Relaxed structures from a DFT study of these cases:
- bis(acetylacetonato)dioxomolybdenum adsorbed on a full inhibitor layer of bis(dimethylamino)dimethylsilane (bound by SiMe2(NMe2)2 → SiC6H17N2* + ½ H2; 2.0 per nm²) on bare Mo(110)
- the reaction MoO2(acac)2 → C10H13MoO6* + H* (by C-H scission; MoO2(acac)2 = bis(acetylacetonato)dioxomolybdenum) at a full inhibitor layer of bis(dimethylamino)dimethylsilane (bound by SiMe2(NMe2)2 → SiC6H17N2* + ½ H2; 2.0 per nm²) on bare Mo(110)
- the reaction MoO2(acac)2 → MoO(acac)2* + O* (MoO2(acac)2 = bis(acetylacetonato)dioxomolybdenum) at a full inhibitor layer of bis(dimethylamino)dimethylsilane (bound by SiMe2(NMe2)2 → SiC6H17N2* + ½ H2; 2.0 per nm²) on bare Mo(110)
- the reaction MoO2(acac)2 → MoO2(acac)2* (between the inhibitors; MoO2(acac)2 = bis(acetylacetonato)dioxomolybdenum) at a full inhibitor layer of bis(dimethylamino)dimethylsilane (bound by SiMe2(NMe2)2 → SiC6H17N2* + ½ H2; 2.0 per nm²) on bare Mo(110)
- the reaction [C6H17N2Si]* + MoO2(acac)2 → acac* + [C6H17N2Si]MoO2(acac)* (MoO2(acac)2 = bis(acetylacetonato)dioxomolybdenum) at a full inhibitor layer of bis(dimethylamino)dimethylsilane (bound by SiMe2(NMe2)2 → SiC6H17N2* + ½ H2; 2.0 per nm²) on bare Mo(110)
- bis(acetylacetonato)dioxomolybdenum adsorbed on a full inhibitor layer of bis(dimethylamino)dimethylsilane (bound by SiMe2(NMe2)2 → SiC6H17N2* + ½ H2; 2.0 per nm²), less one molecule per cell, on bare Mo(110)
- the reaction MoO2(acac)2 → C10H13MoO6* + H* (by C-H scission; MoO2(acac)2 = bis(acetylacetonato)dioxomolybdenum) at a full inhibitor layer of bis(dimethylamino)dimethylsilane (bound by SiMe2(NMe2)2 → SiC6H17N2* + ½ H2; 2.0 per nm²), less one molecule per cell, on bare Mo(110)

They can include metastable forms and reference structures, such as a clean host or a free molecule. Learned potentials proposed many of the starting structures, and made any amorphous part.

A slab (C28H65Mo89N6O6Si3), relaxed in r2SCAN+rVV10 with the first 44 atoms held:
197
Lattice="12.9631 0 0 -6.1003 11.8623 0 0 0 30" pbc="T T F"
Mo 6.482 0 6
Mo 9.15 0.539 6
Mo 11.819 1.078 6
Mo 1.525 1.618 6
Mo 4.194 2.157 6
Mo 6.863 2.696 6
Mo 9.532 3.235 6
Mo -0.762 3.774 6
Mo 1.906 4.314 6
Mo 4.575 4.853 6
Mo 7.244 5.392 6
Mo -3.05 5.931 6
Mo -0.381 6.47 6
Mo 2.288 7.01 6
Mo 4.957 7.549 6
Mo 7.625 8.088 6
Mo -2.669 8.627 6
Mo 0 9.166 6
Mo 2.669 9.706 6
Mo 5.338 10.245 6
Mo -4.957 10.784 6
Mo -2.288 11.323 6
Mo 0 0 8.223
Mo 2.669 0.539 8.223
Mo 5.338 1.078 8.223
Mo 8.007 1.618 8.223
Mo 10.676 2.157 8.223
Mo 0.381 2.696 8.223
Mo 3.05 3.235 8.223
Mo 5.719 3.774 8.223
Mo 8.388 4.314 8.223
Mo -1.906 4.853 8.223
Mo 0.763 5.392 8.223
Mo 3.431 5.931 8.223
Mo 6.1 6.47 8.223
Mo 8.769 7.01 8.223
Mo -1.525 7.549 8.223
Mo 1.144 8.088 8.223
Mo 3.813 8.627 8.223
Mo 6.482 9.166 8.223
Mo -3.813 9.706 8.223
Mo -1.144 10.245 8.223
Mo 1.525 10.784 8.223
Mo 4.194 11.323 8.223
Mo 11.825 1.087 10.443
Mo 1.529 1.628 10.426
Mo 6.861 2.701 10.447
Mo -0.781 3.769 10.448
Mo -3.033 5.946 10.436
Mo -0.384 6.456 10.428
Mo 2.642 9.75 10.434
Mo 5.355 10.256 10.424
Mo -2.276 11.322 10.435
Mo 6.511 0.03 10.465
Mo 9.161 0.558 10.481
Mo 4.195 2.154 10.456
Mo 9.503 3.221 10.488
Mo 1.917 4.334 10.481
Mo 4.559 4.834 10.457
Mo 7.246 5.389 10.461
Mo 2.301 7.037 10.519
Mo 4.949 7.521 10.481
Mo 7.619 8.095 10.482
Mo -2.668 8.626 10.476
Mo 0.019 9.141 10.451
Mo -4.953 10.787 10.476
Mo 8.369 4.368 12.549
Mo -1.928 4.904 12.544
Mo -1.095 10.312 12.529
Mo 0.018 0.012 12.553
Mo 2.735 0.527 12.63
Mo 5.4 1.104 12.558
Mo 0.422 2.678 12.557
Mo 5.648 3.814 12.592
Mo 0.729 5.344 12.587
Mo 5.985 6.47 12.645
Mo 8.723 7.046 12.641
Mo 1.123 7.982 12.623
Mo 3.866 8.767 12.575
Mo -3.748 9.77 12.626
Mo 4.275 11.438 12.576
Mo 10.759 2.228 12.715
Mo 3.003 3.141 12.665
Mo -1.597 7.585 12.692
Mo 6.471 9.194 12.708
Mo 1.558 10.778 12.706
Mo 7.974 1.593 12.822
Mo 3.476 5.894 12.918
O 7.203 7.608 13.813
O 2.25 9.056 13.9
C -2.5 10.7 14.378
C 3.863 3.996 14.489
H -1.352 10.785 14.468
C 2.834 11.758 14.469
H 4.987 3.946 14.624
H 3.759 11.111 14.584
H 8.634 4.323 14.771
H 3.684 5.119 14.774
Mo 3.581 7.717 14.765
H -2.786 11.697 14.78
H 0.914 4.696 14.933
N 7.862 2.357 15.026
H 0.261 7.391 14.973
N -1.78 7.934 15.026
H -5.134 10.837 14.95
H 2.139 11.104 15.031
H -0.131 1.372 15.099
N 10.834 2.012 15.059
H 6.889 4.235 15.145
H 11.655 0.041 15.231
H 5.765 2.066 15.2
H -1.546 5.871 15.205
H -3.232 6.409 15.298
H -0.003 9.118 15.287
H 6.583 9.588 15.254
H -0.813 3.602 15.37
C 7.861 3.783 15.355
H 10.448 4.06 15.41
C 11.876 1.064 15.534
C -0.381 8.117 15.486
H 6.729 0.631 15.597
H 1.708 1.159 15.605
Si 9.245 1.354 15.56
C -2.21 6.646 15.597
Si -2.741 9.365 15.645
C 7.512 10.049 15.636
C 6.686 1.716 15.676
C 11.161 3.296 15.705
N -4.415 9.054 15.802
H 1.672 5.946 15.923
C 1.134 5 15.977
Si 3.414 3.363 16.247
O 4.921 7.253 16.249
H 7.232 7.548 16.349
H 8.098 3.965 16.413
O 2.228 7.983 16.368
H 0.176 5.187 16.47
C 2.159 0.957 16.577
H 11.958 1.089 16.627
H -0.307 7.922 16.552
H 7.234 10.511 16.596
H -3.739 11.75 16.639
N 3.387 1.706 16.727
H 6.663 1.958 16.741
N 1.839 3.947 16.663
H -2.126 6.641 16.696
H 11.17 3.202 16.799
H 5.047 5.054 16.813
C 8.094 8.072 16.761
O 3.93 10.511 16.889
H 8.863 7.347 17.017
C 4.757 4.126 17.292
H 4.822 0.299 17.434
H 1.419 1.192 17.36
C 9.229 1.508 17.412
H 5.66 3.526 17.375
C -2.063 9.612 17.371
H -1.061 10.051 17.39
O 0.99 10.928 17.435
C 4.754 7.145 17.537
C 2.353 7.71 17.604
H 9.058 2.554 17.687
H 7.795 8.57 17.693
H 8.436 0.905 17.839
C 4.225 1.147 17.779
H 6.673 6.194 17.834
H 10.163 1.188 17.87
H -2.021 8.651 17.895
H -2.734 10.253 17.945
C 1.492 3.845 18.071
C 3.9 10.428 18.134
H 4.91 1.886 18.186
H 0.417 3.662 18.193
C 3.556 7.318 18.198
H 0.506 8.591 18.227
H 5.921 9.722 18.221
H 4.408 4.345 18.304
H 0.539 6.823 18.267
C 5.93 6.756 18.393
H 2.026 3.01 18.531
C 1.124 7.73 18.464
H 3.601 0.799 18.616
H 1.748 4.753 18.638
C 1.431 10.793 18.603
H 6.403 7.644 18.812
C 5.239 10.291 18.85
C 2.764 10.517 18.975
H 5.673 11.289 18.982
H 5.584 6.149 19.228
H 3.556 7.169 19.269
H 1.385 7.748 19.52
H -0.468 10.411 19.558
C 0.44 10.987 19.746
H 6.244 0.178 19.775
H 5.16 9.829 19.836
H 2.954 10.428 20.039
H 0.847 10.718 20.721

A slab (C28H65Mo89N6O6Si3, net moment 1.9 μB), relaxed in r2SCAN+rVV10 with the first 44 atoms held:
197
Lattice="12.9631 0 0 -6.1003 11.8623 0 0 0 30" pbc="T T F"
Mo 6.482 0 6
Mo 9.15 0.539 6
Mo 11.819 1.078 6
Mo 1.525 1.618 6
Mo 4.194 2.157 6
Mo 6.863 2.696 6
Mo 9.532 3.235 6
Mo -0.762 3.774 6
Mo 1.906 4.314 6
Mo 4.575 4.853 6
Mo 7.244 5.392 6
Mo -3.05 5.931 6
Mo -0.381 6.47 6
Mo 2.288 7.01 6
Mo 4.957 7.549 6
Mo 7.625 8.088 6
Mo -2.669 8.627 6
Mo 0 9.166 6
Mo 2.669 9.706 6
Mo 5.338 10.245 6
Mo -4.957 10.784 6
Mo -2.288 11.323 6
Mo 0 0 8.223
Mo 2.669 0.539 8.223
Mo 5.338 1.078 8.223
Mo 8.007 1.618 8.223
Mo 10.676 2.157 8.223
Mo 0.381 2.696 8.223
Mo 3.05 3.235 8.223
Mo 5.719 3.774 8.223
Mo 8.388 4.314 8.223
Mo -1.906 4.853 8.223
Mo 0.763 5.392 8.223
Mo 3.431 5.931 8.223
Mo 6.1 6.47 8.223
Mo 8.769 7.01 8.223
Mo -1.525 7.549 8.223
Mo 1.144 8.088 8.223
Mo 3.813 8.627 8.223
Mo 6.482 9.166 8.223
Mo -3.813 9.706 8.223
Mo -1.144 10.245 8.223
Mo 1.525 10.784 8.223
Mo 4.194 11.323 8.223
Mo 11.82 1.089 10.444
Mo 4.197 2.159 10.445
Mo 6.864 2.706 10.448
Mo -0.781 3.765 10.442
Mo -3.039 5.955 10.449
Mo -0.378 6.468 10.426
Mo 5.341 10.234 10.445
Mo -2.277 11.316 10.446
Mo 6.509 0.025 10.452
Mo 9.16 0.553 10.474
Mo 1.543 1.628 10.454
Mo 9.51 3.232 10.482
Mo 1.901 4.321 10.459
Mo 4.547 4.831 10.461
Mo 7.251 5.395 10.464
Mo 2.307 7.028 10.49
Mo 4.964 7.537 10.458
Mo 7.635 8.106 10.497
Mo -2.674 8.633 10.472
Mo 0.019 9.158 10.47
Mo 2.658 9.728 10.471
Mo -4.979 10.786 10.461
Mo 0.761 5.367 12.538
Mo 0.025 0.007 12.572
Mo 2.689 0.588 12.581
Mo 5.353 1.081 12.557
Mo 0.418 2.715 12.564
Mo 5.651 3.803 12.569
Mo 8.399 4.373 12.553
Mo -1.928 4.895 12.556
Mo 6.031 6.438 12.586
Mo -1.531 7.54 12.636
Mo 1.13 8.051 12.611
Mo -1.124 10.336 12.583
Mo 4.291 11.396 12.56
Mo 7.99 1.618 12.74
Mo 10.75 2.233 12.695
Mo 3.044 3.21 12.725
Mo 3.455 5.919 12.683
Mo 8.739 7.077 12.72
Mo 3.846 8.611 12.717
Mo 6.471 9.195 12.686
Mo -3.706 9.772 12.659
Mo 1.572 10.77 12.71
O 7.097 7.607 13.794
O 2.267 9.145 13.935
C 2.87 11.746 14.451
H 5.067 4.064 14.638
C -2.501 10.242 14.565
H -1.397 10.524 14.613
H 3.814 11.137 14.574
C 3.941 3.994 14.658
H 8.494 4.341 14.772
H 3.668 5.066 14.87
H 0.783 7.518 14.88
H 5.723 2.01 15.047
N 7.814 2.33 14.977
H -2.297 5.846 15.011
N -1.303 7.668 14.962
H -2.935 11.129 15.023
H 2.16 11.074 14.963
H -0.145 1.579 15.092
N 10.774 2.078 15.054
H -0.535 5.749 15.15
H 0.169 9.194 15.068
H 11.746 0.183 15.221
H 6.783 4.162 15.189
H 6.676 0.566 15.349
H -1.079 3.811 15.287
Mo 3.733 8.37 15.333
H -4.98 9.824 15.344
H 2.071 1.188 15.421
C 7.771 3.74 15.357
C 0.022 8.156 15.353
C 11.88 1.221 15.529
Si 9.208 1.364 15.481
C 6.63 1.639 15.537
H 1.059 3.19 15.546
H 10.156 4.044 15.475
C -1.418 6.304 15.465
H 1.271 4.928 15.575
C 10.977 3.379 15.698
N -4.039 7.954 15.705
Si -2.514 8.762 15.657
H 6.927 8.551 15.95
C 7.924 8.97 16.028
O 5.003 9.959 16.046
C 1.172 4.049 16.224
O 2.487 6.886 16.191
H 9.279 5.955 16.314
H 7.593 6.489 16.327
Si 3.773 3.333 16.435
H 8.03 3.894 16.414
H 0.188 8.062 16.424
C 2.39 1 16.456
C 8.626 6.792 16.528
H 11.959 1.284 16.62
H 6.551 1.807 16.611
H -1.493 6.257 16.564
O 5.102 7.464 16.628
H -3.653 11.781 16.598
N 3.681 1.61 16.722
O 2.362 9.477 16.657
H 11.081 3.273 16.789
H 0.252 4.134 16.802
H 5.492 4.954 17.045
H 7.002 11.193 16.999
H 1.594 1.366 17.126
N 2.299 3.959 17.118
H 8.071 9.324 17.058
C 5.035 10.344 17.267
C 9.125 1.378 17.358
C -2.013 9.087 17.446
H -1.289 11.833 17.419
C 5.163 4.015 17.493
H 0.445 5.989 17.509
C 2.459 6.747 17.467
H -1.069 9.624 17.532
H 6.04 3.38 17.598
H 8.704 7.017 17.606
H 8.331 0.736 17.736
H 8.908 2.398 17.694
C 4.388 0.917 17.781
H 10.052 1.063 17.834
C 2.672 9.955 17.794
C 6.309 10.952 17.797
C 4.844 7.172 17.851
H -2.777 9.687 17.949
H -1.914 8.152 18.009
C 1.127 6.557 18.131
H 5.199 1.52 18.186
C 3.971 10.29 18.167
H 0.731 10.731 18.223
C 3.568 6.878 18.31
H 0.673 7.54 18.288
H 6.094 11.85 18.381
C 2.028 3.559 18.488
H 4.794 4.241 18.496
H 6.792 10.245 18.478
H 3.722 0.671 18.623
H 6.681 7.97 18.59
H 2.226 2.497 18.691
H 0.98 3.746 18.734
H 6.576 6.219 18.657
C 6.005 7.141 18.797
C 1.543 10.224 18.75
H 1.233 6.083 19.105
H 1.138 9.285 19.135
H 2.638 4.141 19.189
H 4.135 10.685 19.161
H 3.426 6.712 19.369
H 1.861 10.834 19.595
H 5.67 7.181 19.833

A slab (C22H48Mo89N4O6Si2), relaxed in r2SCAN+rVV10 with the first 44 atoms held:
171
Lattice="12.9631 0 0 -6.1003 11.8623 0 0 0 27.5" pbc="T T F"
Mo 6.482 0 6
Mo 9.15 0.539 6
Mo 11.819 1.078 6
Mo 1.525 1.618 6
Mo 4.194 2.157 6
Mo 6.863 2.696 6
Mo 9.532 3.235 6
Mo -0.762 3.774 6
Mo 1.906 4.314 6
Mo 4.575 4.853 6
Mo 7.244 5.392 6
Mo -3.05 5.931 6
Mo -0.381 6.47 6
Mo 2.288 7.01 6
Mo 4.957 7.549 6
Mo 7.625 8.088 6
Mo -2.669 8.627 6
Mo 0 9.166 6
Mo 2.669 9.706 6
Mo 5.338 10.245 6
Mo -4.957 10.784 6
Mo -2.288 11.323 6
Mo 0 0 8.223
Mo 2.669 0.539 8.223
Mo 5.338 1.078 8.223
Mo 8.007 1.618 8.223
Mo 10.676 2.157 8.223
Mo 0.381 2.696 8.223
Mo 3.05 3.235 8.223
Mo 5.719 3.774 8.223
Mo 8.388 4.314 8.223
Mo -1.906 4.853 8.223
Mo 0.763 5.392 8.223
Mo 3.431 5.931 8.223
Mo 6.1 6.47 8.223
Mo 8.769 7.01 8.223
Mo -1.525 7.549 8.223
Mo 1.144 8.088 8.223
Mo 3.813 8.627 8.223
Mo 6.482 9.166 8.223
Mo -3.813 9.706 8.223
Mo -1.144 10.245 8.223
Mo 1.525 10.784 8.223
Mo 4.194 11.323 8.223
Mo 11.797 1.059 10.449
Mo 4.211 2.135 10.43
Mo 7.272 5.421 10.45
Mo -0.376 6.473 10.439
Mo 5.355 10.234 10.431
Mo -4.978 10.785 10.432
Mo 9.151 0.557 10.485
Mo 1.516 1.612 10.452
Mo 6.858 2.706 10.471
Mo 9.522 3.233 10.468
Mo -0.774 3.759 10.477
Mo 1.902 4.334 10.452
Mo 4.563 4.835 10.494
Mo -3.028 5.938 10.473
Mo 2.282 7.013 10.461
Mo 4.936 7.537 10.466
Mo 7.641 8.1 10.458
Mo -2.674 8.617 10.485
Mo 0.007 9.168 10.468
Mo 2.674 9.721 10.464
Mo -2.284 11.312 10.468
Mo 0.386 11.857 10.451
Mo 6.16 6.499 12.548
Mo 2.598 0.496 12.556
Mo 5.257 1.128 12.629
Mo 7.953 1.67 12.635
Mo 0.302 2.612 12.607
Mo 3.015 3.159 12.61
Mo 5.758 3.873 12.598
Mo 8.403 4.357 12.588
Mo -1.918 4.828 12.58
Mo 0.858 5.331 12.619
Mo -1.442 7.475 12.625
Mo 1.164 8.06 12.574
Mo 3.822 8.625 12.557
Mo 6.49 9.182 12.569
Mo -3.742 9.683 12.641
Mo -1.135 10.338 12.627
Mo 1.536 10.765 12.641
Mo 4.13 11.339 12.636
Mo 6.837 11.834 12.578
Mo 10.727 2.131 12.756
Mo 3.462 5.969 12.815
Mo 8.746 7.044 12.757
O 4.651 2.774 13.914
O 1.391 3.803 13.91
C -2.583 9.999 14.595
C 3.04 11.103 14.62
H -1.482 10.261 14.68
H 1.951 10.821 14.727
H 8.572 3.736 14.918
H -2.076 5.473 14.876
O 3.858 5.994 14.946
Mo 3.241 3.997 14.986
N -1.276 7.417 15.019
H 4.656 8.518 14.954
H -0.113 1.152 15.121
N 7.826 1.773 15.093
H 0.828 7.451 15.073
H 7.779 9.464 15.073
H -3.043 10.838 15.124
H 5.655 11.617 15.076
N 10.803 1.67 15.162
N 8.741 7.555 15.192
H 6.703 8.06 15.184
H 3.539 10.298 15.157
H 6.845 3.616 15.34
H -0.331 5.553 15.256
H 0.072 9.045 15.32
H 5.736 1.668 15.411
C -1.306 6.012 15.445
H 6.552 0.101 15.476
C 11.91 0.746 15.518
Si 9.265 0.82 15.535
C 7.832 3.181 15.508
C -0.014 7.982 15.55
Si -2.68 8.414 15.514
C 7.642 8.487 15.55
O 2.661 2.141 15.644
H 3.015 8.357 15.579
C 6.636 1.154 15.744
H -0.903 3.275 15.654
H 10.336 3.66 15.709
H 7.482 5.962 15.712
H 9.198 5.563 15.763
C 4.063 8.15 15.825
C 11.073 2.899 15.934
C 8.473 6.336 15.983
C 4.247 6.696 15.968
H -4.57 11.741 16.343
O 1.998 4.842 16.386
H -1.536 5.905 16.518
H 12.009 0.651 16.609
H 8.083 3.299 16.576
O 4.588 3.824 16.569
H 0.068 7.823 16.634
H 7.569 8.615 16.641
H 4.361 8.705 16.715
H 6.696 1.257 16.836
C 2.072 1.898 16.756
H 11.076 2.696 17.015
C 2.018 0.449 17.14
C 4.831 6.128 17.103
H 8.48 6.552 17.061
H 3.035 0.059 17.233
C 5.013 4.766 17.333
C 9.24 0.605 17.41
C 1.504 4.242 17.407
C -2.557 8.63 17.382
C 1.508 2.86 17.605
H -1.694 9.255 17.626
H 2.353 11.768 17.699
H 10.185 0.19 17.77
H -3.44 9.142 17.775
H 5.175 6.816 17.864
H -2.45 7.69 17.931
H 9.067 1.539 17.953
H 0.042 5.675 18.026
H 1.485 0.289 18.076
H 6.611 3.722 18.286
C 0.907 5.15 18.441
H 1.049 2.495 18.515
C 5.726 4.299 18.568
H 1.641 5.915 18.709
H 5.075 3.622 19.126
H 6.03 5.125 19.208
H 0.598 4.612 19.335

A slab (C22H48Mo89N4O6Si2), relaxed in r2SCAN+rVV10 with the first 44 atoms held:
171
Lattice="12.9631 0 0 -6.1003 11.8623 0 0 0 27.5" pbc="T T F"
Mo 6.482 0 6
Mo 9.15 0.539 6
Mo 11.819 1.078 6
Mo 1.525 1.618 6
Mo 4.194 2.157 6
Mo 6.863 2.696 6
Mo 9.532 3.235 6
Mo -0.762 3.774 6
Mo 1.906 4.314 6
Mo 4.575 4.853 6
Mo 7.244 5.392 6
Mo -3.05 5.931 6
Mo -0.381 6.47 6
Mo 2.288 7.01 6
Mo 4.957 7.549 6
Mo 7.625 8.088 6
Mo -2.669 8.627 6
Mo 0 9.166 6
Mo 2.669 9.706 6
Mo 5.338 10.245 6
Mo -4.957 10.784 6
Mo -2.288 11.323 6
Mo 0 0 8.223
Mo 2.669 0.539 8.223
Mo 5.338 1.078 8.223
Mo 8.007 1.618 8.223
Mo 10.676 2.157 8.223
Mo 0.381 2.696 8.223
Mo 3.05 3.235 8.223
Mo 5.719 3.774 8.223
Mo 8.388 4.314 8.223
Mo -1.906 4.853 8.223
Mo 0.763 5.392 8.223
Mo 3.431 5.931 8.223
Mo 6.1 6.47 8.223
Mo 8.769 7.01 8.223
Mo -1.525 7.549 8.223
Mo 1.144 8.088 8.223
Mo 3.813 8.627 8.223
Mo 6.482 9.166 8.223
Mo -3.813 9.706 8.223
Mo -1.144 10.245 8.223
Mo 1.525 10.784 8.223
Mo 4.194 11.323 8.223
Mo 4.195 2.154 10.449
Mo 6.886 2.703 10.434
Mo 2.267 7.025 10.442
Mo -0.014 9.164 10.439
Mo 5.366 10.249 10.42
Mo -4.968 10.794 10.439
Mo 6.477 0.013 10.454
Mo 9.168 0.553 10.478
Mo 11.812 1.076 10.458
Mo 1.538 1.62 10.456
Mo 9.521 3.232 10.469
Mo -0.787 3.749 10.456
Mo 1.907 4.322 10.472
Mo 4.563 4.849 10.484
Mo 7.249 5.408 10.494
Mo -3.047 5.931 10.48
Mo -0.383 6.461 10.457
Mo 4.941 7.55 10.461
Mo 7.626 8.095 10.474
Mo -2.679 8.617 10.477
Mo 2.662 9.72 10.457
Mo -2.29 11.307 10.453
Mo 2.687 0.537 12.548
Mo 0.732 5.274 12.544
Mo 5.343 1.069 12.561
Mo 7.995 1.658 12.645
Mo 0.379 2.665 12.561
Mo 5.661 3.703 12.589
Mo -1.99 4.774 12.595
Mo -1.427 7.485 12.641
Mo 1.17 8.034 12.611
Mo 3.887 8.687 12.571
Mo 6.498 9.161 12.556
Mo -1.117 10.265 12.621
Mo 1.516 10.743 12.596
Mo 4.155 11.324 12.591
Mo -6.089 11.854 12.574
Mo 3.051 3.199 12.745
Mo 8.353 4.395 12.663
Mo 3.379 5.953 12.747
Mo 6.112 6.485 12.684
Mo 8.799 7.097 12.726
Mo -3.716 9.693 12.652
Mo 10.719 2.12 12.755
O 2.746 7.606 13.816
O 6.576 4.929 13.973
C 3.052 10.864 14.548
C -2.525 9.922 14.612
H 1.942 10.65 14.642
Mo 4.581 4.858 14.733
H -1.434 10.208 14.701
O 3.513 3.017 14.897
H -2.108 5.391 14.919
H 5.64 11.347 14.91
H 2.151 0.742 15.03
H -0.083 0.856 14.992
N -1.258 7.323 15.036
H 3.482 9.99 15.049
N 7.931 1.604 15.087
H 8.824 3.511 15.091
H 6.761 8.204 15.069
H 7.957 9.514 15.104
N 10.855 1.42 15.174
H 5.83 1.677 15.206
H -0.359 5.428 15.233
N 8.762 7.53 15.166
H -3.009 10.729 15.162
H 6.501 0.034 15.304
H 0.846 7.304 15.258
H 0.13 8.922 15.29
C 11.946 0.442 15.406
Si 9.31 0.559 15.516
C -1.312 5.919 15.463
O 5.157 6.705 15.532
Si -2.647 8.337 15.521
C 7.711 8.526 15.506
C 6.652 1.069 15.611
H 7.121 3.484 15.563
C -0.011 7.888 15.611
H -0.742 2.92 15.706
C 8.067 2.961 15.654
H 9.141 5.522 15.73
H 7.453 5.996 15.771
C 2.743 2.603 15.874
H 10.537 3.412 15.855
O 2.946 5.46 15.947
H 3.602 0.676 16.047
C 2.61 1.126 15.961
C 11.222 2.588 16.006
C 8.465 6.33 15.983
H 5.191 9.132 16.3
H 12.101 0.261 16.481
H -1.508 5.819 16.543
H 7.581 8.599 16.596
H 6.61 1.149 16.707
H 8.34 2.933 16.72
O 5.239 4.133 16.671
H -0.026 7.841 16.707
H 1.988 0.819 16.803
C 2.135 3.424 16.8
C 2.253 4.823 16.792
C 5.078 7.039 16.767
H 3.628 8.566 16.854
C 4.707 8.471 17.021
H 11.244 2.322 17.073
H 8.543 6.556 17.055
C 9.252 0.258 17.374
C -2.552 8.549 17.392
H 1.548 2.958 17.582
H -1.738 9.23 17.648
H 2.288 11.496 17.618
C 5.426 4.791 17.745
H 0.468 5.618 17.689
H 4.04 11.571 17.699
C 1.549 5.624 17.85
H 1.902 6.654 17.831
H -3.473 8.993 17.779
C 5.286 6.18 17.851
H -2.387 7.614 17.935
H 9.186 1.167 17.976
H 4.934 8.789 18.038
H 6.76 3.486 18.774
H 1.733 5.193 18.836
H 5.327 6.62 18.839
C 5.795 3.97 18.95
H 5.06 3.172 19.08
H 5.859 4.565 19.859

A slab (C22H48Mo89N4O6Si2), relaxed in r2SCAN+rVV10 with the first 44 atoms held:
171
Lattice="12.9631 0 0 -6.1003 11.8623 0 0 0 27.5" pbc="T T F"
Mo 6.482 0 6
Mo 9.15 0.539 6
Mo 11.819 1.078 6
Mo 1.525 1.618 6
Mo 4.194 2.157 6
Mo 6.863 2.696 6
Mo 9.532 3.235 6
Mo -0.762 3.774 6
Mo 1.906 4.314 6
Mo 4.575 4.853 6
Mo 7.244 5.392 6
Mo -3.05 5.931 6
Mo -0.381 6.47 6
Mo 2.288 7.01 6
Mo 4.957 7.549 6
Mo 7.625 8.088 6
Mo -2.669 8.627 6
Mo 0 9.166 6
Mo 2.669 9.706 6
Mo 5.338 10.245 6
Mo -4.957 10.784 6
Mo -2.288 11.323 6
Mo 0 0 8.223
Mo 2.669 0.539 8.223
Mo 5.338 1.078 8.223
Mo 8.007 1.618 8.223
Mo 10.676 2.157 8.223
Mo 0.381 2.696 8.223
Mo 3.05 3.235 8.223
Mo 5.719 3.774 8.223
Mo 8.388 4.314 8.223
Mo -1.906 4.853 8.223
Mo 0.763 5.392 8.223
Mo 3.431 5.931 8.223
Mo 6.1 6.47 8.223
Mo 8.769 7.01 8.223
Mo -1.525 7.549 8.223
Mo 1.144 8.088 8.223
Mo 3.813 8.627 8.223
Mo 6.482 9.166 8.223
Mo -3.813 9.706 8.223
Mo -1.144 10.245 8.223
Mo 1.525 10.784 8.223
Mo 4.194 11.323 8.223
Mo 11.802 1.06 10.448
Mo 4.215 2.139 10.438
Mo 1.894 4.336 10.443
Mo 7.272 5.417 10.443
Mo -0.382 6.476 10.431
Mo 5.354 10.23 10.436
Mo -4.976 10.788 10.431
Mo 0.384 11.855 10.45
Mo 9.151 0.553 10.481
Mo 1.528 1.627 10.467
Mo 6.856 2.702 10.471
Mo 9.521 3.226 10.467
Mo -0.78 3.755 10.477
Mo 4.564 4.839 10.495
Mo -3.031 5.934 10.471
Mo 2.284 7.013 10.464
Mo 4.945 7.542 10.453
Mo 7.642 8.101 10.462
Mo -2.677 8.622 10.485
Mo 0.003 9.164 10.467
Mo 2.671 9.715 10.459
Mo -2.286 11.315 10.474
Mo 2.593 0.5 12.559
Mo 5.263 1.131 12.637
Mo 7.966 1.648 12.644
Mo 0.299 2.626 12.599
Mo 5.781 3.865 12.588
Mo 8.409 4.346 12.587
Mo -1.933 4.824 12.581
Mo 0.841 5.342 12.585
Mo 6.147 6.475 12.558
Mo -1.456 7.478 12.62
Mo 1.152 8.057 12.577
Mo 3.814 8.604 12.573
Mo 6.495 9.172 12.564
Mo -3.743 9.687 12.644
Mo -1.138 10.339 12.631
Mo 1.535 10.752 12.637
Mo 4.137 11.327 12.622
Mo 6.839 11.838 12.58
Mo 3.03 3.205 12.695
Mo 3.52 6.008 12.727
Mo 10.72 2.113 12.756
Mo 8.738 7.038 12.751
O 4.666 2.767 13.938
O 1.382 3.808 13.917
C -2.591 9.975 14.603
C 3.081 11.007 14.614
H -1.487 10.224 14.69
H 1.991 10.727 14.72
H -2.123 5.436 14.846
H 8.584 3.659 14.962
O 3.681 5.657 14.972
N -1.307 7.378 15.004
H 4.539 8.192 15.002
H 7.754 9.442 15.05
H 5.682 11.558 15.014
H -0.085 1.097 15.094
N 7.851 1.687 15.096
Mo 3.107 3.648 15.115
H 0.796 7.405 15.054
H 3.577 10.191 15.147
H -3.046 10.818 15.132
N 10.824 1.604 15.154
H -0.371 5.504 15.218
N 8.709 7.532 15.18
H 6.669 8.045 15.179
H 0.048 8.994 15.346
H 5.761 1.567 15.41
H 6.858 3.52 15.365
C -1.343 5.967 15.413
H 6.583 0.003 15.451
Si 9.297 0.732 15.53
C 11.938 0.677 15.48
C 7.846 3.089 15.539
C -0.043 7.927 15.548
Si -2.705 8.38 15.509
C 7.614 8.469 15.536
H -0.887 3.213 15.65
H 2.902 8.074 15.637
C 6.664 1.052 15.735
H 10.35 3.581 15.75
H 7.442 5.942 15.698
O 2.528 1.813 15.759
H 9.155 5.537 15.751
C 11.098 2.822 15.945
C 3.943 7.827 15.867
C 8.434 6.314 15.971
C 4.108 6.36 15.982
O 1.862 4.497 16.524
H -1.567 5.851 16.486
H -4.668 11.399 16.499
H 12.043 0.552 16.567
H 8.083 3.188 16.612
H 0.042 7.737 16.627
H 7.548 8.609 16.626
O 4.465 3.474 16.68
H 6.72 1.139 16.828
H 4.265 8.353 16.767
C 1.983 1.558 16.897
H 11.127 2.599 17.021
H 8.443 6.53 17.049
C 4.744 5.801 17.097
C 1.948 0.109 17.277
H -3.133 11.579 17.334
C 9.276 0.506 17.402
C 4.922 4.446 17.381
C -2.579 8.556 17.381
C 1.371 3.89 17.545
H -1.739 9.206 17.639
H 2.392 11.662 17.685
H 10.222 0.09 17.756
C 1.421 2.512 17.756
H 5.12 6.506 17.827
H -3.478 9.016 17.798
H -2.429 7.603 17.896
H 9.101 1.434 17.954
H -0.186 5.237 18.114
H -4.651 11.809 18.231
H 6.501 3.383 18.347
C 5.664 4.032 18.618
C 0.709 4.785 18.551
H 0.976 2.141 18.67
H 1.385 5.605 18.804
H 6.039 4.882 19.185
H 4.999 3.437 19.251
H 0.425 4.251 19.456
